Relaxed surfaces of Ho2Nb3Si4 (Pnma)

Miller indices refer to the conventional cell with roughly a = 6.9 Å, b = 13.3 Å, c = 7.0 Å. A slab's termination, or an adsorbate's site, needn't be the most stable one. Unless it was free, the lattice is the bulk crystal's, which may come from another functional.

A (010) slab (8 Ho, 12 Nb and 16 Si atoms), relaxed in RPBE:
36
Lattice="6.9024 0 0 0 7.1168 0 0 0 27.6835" pbc="T T F"
Si 4.467 0.289 7.742
Si 1.016 3.269 7.742
Ho 3.386 4.754 8.364
Ho 6.837 5.921 8.364
Nb 2.363 1.309 8.814
Nb 5.815 2.25 8.814
Si 5.478 4.461 10.44
Si 2.026 6.215 10.44
Nb 4.562 0.069 10.522
Si 0.278 0.853 10.469
Si 3.729 2.706 10.469
Nb 1.11 3.489 10.522
Nb 2.329 1.263 12.14
Nb 5.78 2.295 12.14
Ho 3.419 4.788 12.536
Ho 6.87 5.887 12.536
Si 4.566 0.258 13.294
Si 1.115 3.3 13.294
Si 5.788 3.817 14.389
Si 2.337 6.858 14.389
Ho 0.032 1.229 15.147
Ho 3.484 2.329 15.147
Nb 1.122 4.822 15.544
Nb 4.574 5.853 15.544
Si 4.876 0.902 17.244
Si 1.425 2.656 17.244
Nb 5.792 3.627 17.162
Si 3.173 4.411 17.215
Si 6.625 6.264 17.215
Nb 2.341 7.048 17.162
Nb 1.088 4.867 18.869
Nb 4.539 5.808 18.869
Ho 0.065 1.195 19.32
Ho 3.516 2.363 19.32
Si 5.886 3.848 19.941
Si 2.435 6.827 19.941

A (010) slab with N added as an adsorbate (8 Ho, 1 N, 12 Nb and 16 Si atoms), relaxed in RPBE with the first 24 atoms held:
37
Lattice="6.9024 0 0 0 7.1168 0 0 0 27.6835" pbc="T T F"
Si 4.467 0.289 6.492
Si 1.016 3.269 6.492
Ho 3.386 4.754 7.114
Ho 6.837 5.921 7.114
Nb 2.363 1.309 7.564
Nb 5.815 2.25 7.564
Si 0.278 0.853 9.219
Si 3.729 2.706 9.219
Si 5.478 4.461 9.19
Si 2.026 6.215 9.19
Nb 4.562 0.069 9.272
Nb 1.11 3.489 9.272
Nb 2.329 1.263 10.89
Nb 5.78 2.295 10.89
Ho 3.419 4.788 11.286
Ho 6.87 5.887 11.286
Si 4.566 0.258 12.044
Si 1.115 3.3 12.044
Si 5.788 3.817 13.139
Si 2.337 6.858 13.139
Ho 0.032 1.229 13.897
Ho 3.484 2.329 13.897
Nb 1.122 4.822 14.294
Nb 4.574 5.853 14.294
Nb 5.801 3.618 15.941
Si 6.629 6.283 15.852
Nb 2.322 7.055 15.92
Si 4.877 0.899 16.021
Si 1.409 2.645 16.032
Si 3.173 4.42 15.966
Nb 0.996 4.923 17.639
Nb 4.676 5.779 17.685
Ho 3.506 2.41 18.059
Ho 0.071 1.024 18.168
Si 2.548 6.866 18.656
Si 5.919 3.727 18.852
N 6.314 5.568 18.88

A (010) slab with N added as an adsorbate (8 Ho, 1 N, 12 Nb and 16 Si atoms), relaxed in RPBE with the first 24 atoms held:
37
Lattice="6.9024 0 0 0 7.1168 0 0 0 27.6835" pbc="T T F"
Si 4.467 0.289 6.492
Si 1.016 3.269 6.492
Ho 3.386 4.754 7.114
Ho 6.837 5.921 7.114
Nb 2.363 1.309 7.564
Nb 5.815 2.25 7.564
Si 0.278 0.853 9.219
Si 3.729 2.706 9.219
Si 5.478 4.461 9.19
Si 2.026 6.215 9.19
Nb 4.562 0.069 9.272
Nb 1.11 3.489 9.272
Nb 2.329 1.263 10.89
Nb 5.78 2.295 10.89
Ho 3.419 4.788 11.286
Ho 6.87 5.887 11.286
Si 4.566 0.258 12.044
Si 1.115 3.3 12.044
Si 5.788 3.817 13.139
Si 2.337 6.858 13.139
Ho 0.032 1.229 13.897
Ho 3.484 2.329 13.897
Nb 1.122 4.822 14.294
Nb 4.574 5.853 14.294
Si 4.877 0.903 15.909
Nb 5.802 3.602 15.902
Nb 2.318 7.04 15.903
Si 1.413 2.651 16.046
Si 3.187 4.41 15.961
Si 6.603 6.25 15.994
Nb 1.174 4.913 17.625
Nb 4.522 5.918 17.711
Ho 3.57 2.31 18.097
Ho 6.847 1.167 18.17
Si 5.944 3.882 18.646
Si 2.394 6.919 18.826
N 4.225 0.251 19.015

A (010) slab with NH added as an adsorbate (1 H, 8 Ho, 1 N, 12 Nb and 16 Si atoms), relaxed in RPBE with the first 24 atoms held:
38
Lattice="6.9024 0 0 0 7.1168 0 0 0 27.6835" pbc="T T F"
Si 4.467 0.289 6.492
Si 1.016 3.269 6.492
Ho 3.386 4.754 7.114
Ho 6.837 5.921 7.114
Nb 2.363 1.309 7.564
Nb 5.815 2.25 7.564
Si 0.278 0.853 9.219
Si 3.729 2.706 9.219
Si 5.478 4.461 9.19
Si 2.026 6.215 9.19
Nb 4.562 0.069 9.272
Nb 1.11 3.489 9.272
Nb 2.329 1.263 10.89
Nb 5.78 2.295 10.89
Ho 3.419 4.788 11.286
Ho 6.87 5.887 11.286
Si 4.566 0.258 12.044
Si 1.115 3.3 12.044
Si 5.788 3.817 13.139
Si 2.337 6.858 13.139
Ho 0.032 1.229 13.897
Ho 3.484 2.329 13.897
Nb 1.122 4.822 14.294
Nb 4.574 5.853 14.294
Nb 5.777 3.628 15.928
Si 3.174 4.382 15.949
Nb 2.328 7.035 15.906
Si 4.868 0.905 15.992
Si 1.417 2.658 16.01
Si 6.613 6.261 15.975
Nb 1.141 4.904 17.618
Nb 4.482 5.827 17.598
Ho 0.015 1.234 18.144
Ho 3.594 2.35 18.116
Si 5.911 3.976 18.716
Si 2.415 6.847 18.713
N 5.468 2.423 19.524
H 5.453 2.387 20.546

A (010) slab with NH added as an adsorbate (1 H, 8 Ho, 1 N, 12 Nb and 16 Si atoms), relaxed in RPBE with the first 24 atoms held:
38
Lattice="6.9024 0 0 0 7.1168 0 0 0 27.6835" pbc="T T F"
Si 4.467 0.289 6.492
Si 1.016 3.269 6.492
Ho 3.386 4.754 7.114
Ho 6.837 5.921 7.114
Nb 2.363 1.309 7.564
Nb 5.815 2.25 7.564
Si 0.278 0.853 9.219
Si 3.729 2.706 9.219
Si 5.478 4.461 9.19
Si 2.026 6.215 9.19
Nb 4.562 0.069 9.272
Nb 1.11 3.489 9.272
Nb 2.329 1.263 10.89
Nb 5.78 2.295 10.89
Ho 3.419 4.788 11.286
Ho 6.87 5.887 11.286
Si 4.566 0.258 12.044
Si 1.115 3.3 12.044
Si 5.788 3.817 13.139
Si 2.337 6.858 13.139
Ho 0.032 1.229 13.897
Ho 3.484 2.329 13.897
Nb 1.122 4.822 14.294
Nb 4.574 5.853 14.294
Si 4.875 0.906 15.923
Nb 5.801 3.613 15.905
Nb 2.338 7.053 15.936
Si 1.421 2.662 16.018
Si 3.178 4.413 15.953
Si 6.613 6.253 15.993
Nb 1.138 4.864 17.621
Nb 4.521 5.859 17.642
Ho 6.867 1.208 18.095
Ho 3.559 2.339 18.067
Si 5.897 3.898 18.67
Si 2.372 6.905 18.734
N 4.167 0.283 19.175
H 4.376 0.082 20.157

A (010) slab with NH added as an adsorbate (1 H, 8 Ho, 1 N, 12 Nb and 16 Si atoms), relaxed in RPBE with the first 24 atoms held:
38
Lattice="6.9024 0 0 0 7.1168 0 0 0 27.6835" pbc="T T F"
Si 4.467 0.289 6.492
Si 1.016 3.269 6.492
Ho 3.386 4.754 7.114
Ho 6.837 5.921 7.114
Nb 2.363 1.309 7.564
Nb 5.815 2.25 7.564
Si 0.278 0.853 9.219
Si 3.729 2.706 9.219
Si 5.478 4.461 9.19
Si 2.026 6.215 9.19
Nb 4.562 0.069 9.272
Nb 1.11 3.489 9.272
Nb 2.329 1.263 10.89
Nb 5.78 2.295 10.89
Ho 3.419 4.788 11.286
Ho 6.87 5.887 11.286
Si 4.566 0.258 12.044
Si 1.115 3.3 12.044
Si 5.788 3.817 13.139
Si 2.337 6.858 13.139
Ho 0.032 1.229 13.897
Ho 3.484 2.329 13.897
Nb 1.122 4.822 14.294
Nb 4.574 5.853 14.294
Si 6.628 6.279 15.877
Nb 2.324 7.054 15.924
Si 4.875 0.895 16.018
Si 1.418 2.658 16.014
Nb 5.796 3.643 15.955
Si 3.177 4.417 15.958
Nb 1.071 4.918 17.619
Nb 4.606 5.806 17.647
Ho 0.088 1.064 18.091
Ho 3.492 2.392 18.051
Si 5.939 3.717 18.741
Si 2.54 6.879 18.71
N 6.3 5.55 19.036
H 6.426 5.777 20.026
